Relaxed structures: Im-3m Cs(111) on R-3m Al4C3(0001)

1 cell of Cs(111) on 7 of Al4C3(0001), with [1-10] along [41-50]; the film is strained by +1.1% and +1.1% in the plane and −0.7% along its normal. The learned potential PET-MAD placed the film on the substrate, for up to three pairs of terminations. DFT then relaxed up to 6 Å on each side of the interface, with the rest of the substrate held and the rest of the film rigid, and the same atoms of each slab alone.

The interface (Al84C63Cs7), relaxed in r2SCAN+rVV10:
154
Lattice="-1.6652 8.6527 0 -6.6608 -5.7685 0 0 0 50.4" pbc="T T F"
Al -6.663 -3.85 7.671
Al -4.997 -0.966 7.671
Al -1.667 -0.966 7.671
Al -6.662 1.918 7.671
Al -3.332 1.918 7.671
Al -4.997 4.802 7.671
Al -1.667 4.802 7.671
C -4.997 -2.89 7.908
C -6.663 -0.005 7.908
C -3.332 -0.005 7.908
C -4.997 2.879 7.908
C -1.667 2.879 7.908
C -3.332 5.763 7.908
C -1.667 8.647 7.908
Al -4.994 -2.888 9.85
Al -6.659 -0.004 9.85
Al -3.329 -0.004 9.85
Al -8.324 2.881 9.85
Al -4.994 2.881 9.85
Al -1.663 2.881 9.85
Al -3.329 5.765 9.85
C -6.661 -3.849 10.856
C -4.996 -0.965 10.856
C -1.665 -0.965 10.856
C -6.661 1.919 10.856
C -3.33 1.919 10.856
C -4.996 4.804 10.856
C -1.665 4.804 10.856
Al -6.66 -1.928 11.838
Al -3.329 -1.928 11.838
Al -4.994 0.957 11.838
Al -1.664 0.957 11.838
Al -6.66 3.841 11.838
Al -3.329 3.841 11.838
Al -1.664 6.725 11.838
C -6.661 -1.923 13.747
C -3.33 -1.923 13.747
C -4.996 0.961 13.747
C -1.665 0.961 13.747
C -6.661 3.846 13.747
C -3.33 3.846 13.747
C -1.665 6.73 13.747
Al -6.661 -3.846 14.084
Al -4.996 -0.961 14.084
Al -1.665 -0.961 14.084
Al -6.661 1.923 14.084
Al -3.33 1.923 14.084
Al -4.996 4.807 14.084
Al -1.665 4.807 14.084
Al -6.661 -1.923 15.903
Al -3.33 -1.923 15.903
Al -4.996 0.961 15.903
Al -1.665 0.961 15.903
Al -6.661 3.846 15.903
Al -3.33 3.846 15.903
Al -1.665 6.73 15.903
C -6.661 -3.846 16.24
C -4.996 -0.961 16.24
C -1.665 -0.961 16.24
C -6.661 1.923 16.24
C -3.33 1.923 16.24
C -4.996 4.807 16.24
C -1.665 4.807 16.24
Al -6.661 -3.846 18.152
Al -4.996 -0.961 18.152
Al -1.665 -0.961 18.152
Al -6.661 1.923 18.152
Al -3.33 1.923 18.152
Al -4.996 4.807 18.152
Al -1.665 4.807 18.152
C -6.661 -1.923 19.143
C -3.33 -1.923 19.143
C -4.996 0.961 19.143
C -1.665 0.961 19.143
C -6.661 3.846 19.143
C -3.33 3.846 19.143
C -1.665 6.73 19.143
Al -4.996 -2.884 20.134
Al -6.661 0 20.134
Al -3.33 0 20.134
Al 0 0 20.134
Al -4.996 2.884 20.134
Al -1.665 2.884 20.134
Al -3.33 5.768 20.134
C -4.996 -2.884 22.046
C -6.661 0 22.046
C -3.33 0 22.046
C 0 0 22.046
C -4.996 2.884 22.046
C -1.665 2.884 22.046
C -3.33 5.768 22.046
Al -6.661 -1.923 22.384
Al -3.33 -1.923 22.384
Al -4.996 0.961 22.384
Al -1.665 0.961 22.384
Al -6.661 3.846 22.384
Al -3.33 3.846 22.384
Al -1.665 6.73 22.384
Al -4.996 -2.884 24.202
Al -6.661 0 24.202
Al -3.33 0 24.202
Al 0 0 24.202
Al -4.996 2.884 24.202
Al -1.665 2.884 24.202
Al -3.33 5.768 24.202
C -6.661 -1.923 24.539
C -3.33 -1.923 24.539
C -4.996 0.961 24.539
C -1.665 0.961 24.539
C -6.661 3.846 24.539
C -3.33 3.846 24.539
C -1.665 6.73 24.539
Al -6.66 -1.913 26.451
Al -3.328 -1.923 26.451
Al -4.995 0.972 26.451
Al -1.673 0.962 26.451
Al -6.669 3.848 26.451
Al -3.324 3.844 26.45
Al -1.669 6.732 26.456
C -4.999 -2.875 27.448
C -3.33 0.009 27.441
C -5 2.887 27.439
C -1.671 2.895 27.444
C -6.66 0.008 27.455
C -0.006 0.009 27.456
C -3.332 5.773 27.453
Al -6.686 -3.822 28.417
Al -4.978 -0.934 28.425
Al -1.682 -0.947 28.436
Al -6.656 1.938 28.434
Al -3.335 1.932 28.44
Al -4.995 4.796 28.413
Al -1.668 4.809 28.436
C -6.673 -3.811 30.366
C -1.664 -0.95 30.393
C -4.984 -0.949 30.376
C -6.673 1.937 30.389
C -3.336 1.935 30.382
C -5.006 4.806 30.356
C -1.669 4.829 30.395
Al -6.665 -5.729 30.528
Al -4.993 -2.874 30.483
Al -6.648 0.008 30.541
Al -3.355 5.771 30.536
Al -3.327 0.02 30.639
Al -5 2.891 30.621
Al -1.683 2.902 30.622
Cs -1.751 6.834 33.579
Cs -5.364 -2.604 33.966
Cs -3.863 2.266 35.596
Cs -2.924 7.201 37.755
Cs -6.25 -2.408 39.669
Cs -4.588 2.398 41.308
Cs -2.915 7.224 42.928

The strained slab of Im-3m Cs(111) alone (Cs7), relaxed in r2SCAN+rVV10:
7
Lattice="-1.6652 8.6527 0 -6.6608 -5.7685 0 0 0 24" pbc="T T F"
Cs -3.091 7.227 6.856
Cs -6.44 -2.396 8.524
Cs -4.761 2.399 10.174
Cs -3.09 7.178 11.971
Cs -6.416 -2.431 13.885
Cs -4.754 2.375 15.524
Cs -3.081 7.201 17.144
